Relaxed surfaces of MgSiTeO6 (P-31c)

Miller indices refer to the conventional cell with roughly a = 4.8 Å, c = 9.1 Å. A slab's termination, or an adsorbate's site, needn't be the most stable one. Unless it was free, the lattice is the bulk crystal's, which may come from another functional.

A (0001) slab (8 Mg, 48 O, 8 Si and 8 Te atoms), relaxed in r2SCAN:
72
Lattice="4.8508 0 0 0 8.4019 0 0 0 32.4247" pbc="T T F"
Mg 0.019 -0.001 7.848
O 1.55 5.892 8.348
O 3.86 6.87 8.35
O 1.855 8.36 8.347
O 3.994 1.604 8.388
O 1.425 2.619 8.392
O 4.247 4.101 8.4
Si 0.015 2.834 9.392
Te 0.013 5.558 9.384
Si 2.406 6.978 9.397
Te 2.409 1.452 9.469
O 0.762 1.513 10.448
O 3.222 5.76 10.399
O 0.91 6.974 10.401
O 3.117 8.319 10.393
O 3.387 2.753 10.451
O 0.722 4.114 10.45
Mg 2.434 4.229 11.678
Mg 4.844 8.383 11.704
O 1.754 0.084 12.935
O 3.903 1.47 12.937
O 1.627 2.645 12.932
O 4.175 4.288 12.934
O 1.476 5.684 12.933
O 4.044 6.843 12.937
Si 2.427 1.403 13.949
Te 0.002 2.802 13.942
Si 4.85 5.601 13.948
Te 2.424 7.003 13.954
O 3.101 0.085 14.966
O 0.948 1.476 14.96
O 3.232 2.645 14.96
O 0.678 4.286 14.958
O 3.371 5.674 14.963
O 0.799 6.847 14.963
Mg 4.85 0.004 16.215
Mg 2.426 4.197 16.21
O 4.045 1.556 17.465
O 1.477 2.725 17.464
O 4.176 4.116 17.459
O 1.626 5.756 17.461
O 3.905 6.929 17.462
O 1.748 8.317 17.467
Te 2.423 1.399 18.483
Si 4.85 2.798 18.475
Te 0.002 5.599 18.47
Si 2.426 7.001 18.477
O 0.799 1.556 19.492
O 3.373 2.731 19.488
O 0.671 4.117 19.489
O 3.233 5.76 19.488
O 0.95 6.918 19.492
O 3.101 8.315 19.491
Mg 2.432 4.22 20.72
Mg 4.843 8.374 20.747
O 1.704 0.087 21.974
O 3.889 1.448 21.974
O 1.664 2.688 21.977
O 4.159 4.283 22.032
O 1.515 5.629 22.024
O 4.055 6.843 22.025
Si 2.41 1.367 23.032
Te 0.016 2.749 22.956
Si 0.02 5.625 23.028
Te 2.413 7.045 23.041
O 3.029 0.1 24.025
O 1.001 1.582 24.032
O 3.282 2.597 24.037
O 0.57 4.243 24.078
O 3.417 5.733 24.075
O 0.876 6.711 24.077
Mg 2.407 4.202 24.577

A (0001) slab (4 Mg, 24 O, 4 Si and 4 Te atoms), relaxed in r2SCAN with the first 18 atoms held:
36
Lattice="4.8508 0 0 -2.4254 4.201 0 0 0 31.1748" pbc="T T F"
O -0.802 1.557 11.686
O 1.478 2.727 11.686
O -0.676 4.117 11.686
Te 2.425 1.4 12.699
Si 0 2.801 12.699
O 0.802 1.557 13.712
O -1.478 2.727 13.712
O 0.676 4.117 13.712
Mg 0 0 14.962
O 1.75 0.084 16.212
O 3.903 1.474 16.212
O 1.623 2.644 16.212
Si 2.425 1.4 17.226
Te 0 2.801 17.226
O 3.101 0.084 18.239
O 0.947 1.474 18.239
O 3.228 2.644 18.239
Mg 0 0 19.489
O 1.786 0.107 7.172
O 3.866 1.493 7.172
O 1.625 2.601 7.172
Te 0 2.801 8.11
Si 2.425 1.4 8.154
O 3.118 0.078 9.197
O 0.934 1.461 9.197
O 3.224 2.661 9.197
Mg 0 0 10.36
O -0.528 1.431 20.899
O 1.45 3.028 20.899
O -0.922 3.943 20.899
Te 2.425 1.4 21.633
Si 0 2.801 21.89
Mg 0 0 22.716
O 0.927 1.687 22.889
O -1.428 2.554 22.889
O 0.501 4.16 22.889

A (10-12) slab (8 Mg, 48 O, 8 Si and 8 Te atoms), relaxed in r2SCAN:
72
Lattice="4.8508 0 0 0 12.3506 0 0 0 25.8546" pbc="T T F"
O 3.696 12.339 7.184
O 1.512 5.909 7.252
O 0.571 8.54 7.259
O 3.316 2.572 7.534
O 1.409 11.058 7.769
Te 0.04 6.926 7.882
Si 2.784 1.177 7.996
O 3.887 5.281 7.96
O 1.122 1.27 8.247
Mg 0.014 3.338 8.366
Mg 2.262 9.412 8.409
O 3.15 7.507 8.483
Te 0.062 11.945 8.61
Si 2.404 5.87 8.75
O 1.751 4.257 9.106
O 4.046 10.307 9.212
O 3.405 0.648 9.477
O 0.941 6.699 9.523
O 4.089 3.194 10.314
O 1.407 9.334 10.254
O 3.133 5.765 10.408
O 0.715 11.775 10.45
Si 4.798 10.204 10.828
Te 2.455 4.028 10.877
O 1.511 2.37 11.124
O 3.989 8.6 11.097
Mg 2.457 0.428 11.352
Mg 4.836 6.641 11.417
O 3.346 10.894 11.609
O 0.838 4.657 11.686
Si 0.036 3.06 11.899
Te 2.38 9.256 11.908
O 4.22 1.423 12.172
O 1.71 7.497 12.318
O 3.403 3.867 12.538
O 0.762 10.119 12.457
O 3.873 6.545 13.317
O 1.663 0.293 13.398
O 0.715 2.915 13.536
O 3.057 8.989 13.682
Te 0.045 1.156 13.947
Si 2.39 7.352 13.956
O 1.588 5.755 14.169
O 3.931 11.869 14.245
Mg 2.44 3.771 14.438
Mg 4.819 9.984 14.503
O 0.914 8.042 14.73
O 3.287 1.812 14.757
Si 2.478 0.208 15.026
Te 4.821 6.384 14.977
O 4.144 4.647 15.447
O 1.711 10.987 15.405
O 3.187 7.218 15.54
O 1.018 1.078 15.601
O 1.484 3.713 16.331
O 3.871 9.764 16.378
O 3.23 0.105 16.642
O 0.674 6.155 16.748
Si 0.022 4.542 17.105
Te 2.364 10.818 17.245
Mg 0.163 1 17.446
O 4.126 2.905 17.372
Mg 2.412 7.074 17.489
O 1.304 9.142 17.608
O 3.389 5.131 17.895
Si 4.492 9.235 17.858
Te 2.385 3.486 17.973
O 1.017 11.705 18.085
O 3.961 7.84 18.32
O 1.854 1.872 18.595
O 0.914 4.503 18.602
O 3.581 10.424 18.671

A (10-13) slab (10 Mg, 60 O, 10 Si and 10 Te atoms), relaxed in r2SCAN with the first 34 atoms held:
90
Lattice="4.8508 0 0 2.4254 15.517 0 0 0 26.4514" pbc="T T F"
Te 4.851 11.151 11.208
O 4.175 9.354 11.251
O 5.798 12.819 11.257
Mg 4.851 14.745 11.412
O 1.478 1.155 11.568
Te 2.425 2.823 11.616
O 3.101 4.62 11.573
O 3.228 11.869 11.939
O 1.478 8.225 12.062
O 4.175 0.026 12.378
Si 4.851 1.686 12.433
O 0.802 3.287 12.531
Mg 4.851 5.281 12.637
O 4.048 7.275 12.744
Si 4.851 8.876 12.842
O 5.526 10.536 12.896
O 3.373 2.337 13.213
O 4.048 14.21 13.336
O 1.75 5.942 13.701
Te 2.425 7.739 13.659
O 3.373 9.407 13.707
Mg 2.425 11.333 13.863
O 0.676 1.208 14.024
O 6.329 13.26 14.018
Te 2.425 14.928 14.067
O 5.653 8.457 14.39
O 3.903 4.813 14.512
O 4.175 12.131 14.829
Si 4.851 13.791 14.884
O 5.653 15.392 14.981
Mg 2.425 1.869 15.088
O 1.623 3.863 15.195
Si 2.425 5.464 15.292
O 3.101 7.124 15.347
O 5.18 10.011 7.245
O 6.194 15.001 7.17
O 4.391 7.123 7.401
O 3.816 13.446 7.429
Si 4.577 8.724 7.937
Mg 4.877 11.84 7.876
O 3.392 1.98 8.034
Si 2.9 0.507 8.21
O 1.244 0.458 8.395
O 1.556 5.45 8.437
O 3.113 9.104 8.446
Te 2.592 14.33 8.459
O 6.524 12.648 8.794
Mg 4.785 2.794 9.044
O 3.871 4.623 9.052
Te 4.859 6.284 9.092
O 5.516 8.122 9.257
O 3.876 11.521 9.619
O 5.943 15.236 9.557
O 1.741 3.41 9.935
Si 2.394 5.13 9.934
O 3.218 6.708 10.036
Mg 2.394 8.7 10.212
O 6.45 10.672 10.307
O 3.211 13.862 10.268
Si 2.415 12.267 10.355
O 0.923 5.758 10.754
O 4.056 2.108 10.91
O 3.384 14.469 15.672
O 6.484 10.786 15.803
Te 4.847 4.332 16.085
O 4.116 2.54 16.241
O 0.968 5.969 16.204
Mg 4.863 7.997 16.288
O 3.882 9.868 16.526
O 5.529 13.345 16.482
Te 4.868 11.511 16.551
O 3.226 5.029 16.826
O 1.411 1.456 16.919
O 1.724 8.665 17.3
Si 2.402 10.389 17.427
Mg 2.505 13.914 17.402
O 3.257 12.011 17.499
O 4.033 0.435 17.784
Si 4.788 2.099 17.832
O 5.427 3.767 17.856
O 4.221 7.383 18.104
O 5.84 11.12 18.116
Te 2.291 0.854 18.463
Mg 2.34 4.495 18.521
O 3.305 2.54 18.73
O 4.151 14.663 18.707
Te 2.651 7.931 18.818
O 3.027 9.855 18.994
O 0.83 1.731 19.304
O 1.957 6.235 19.313
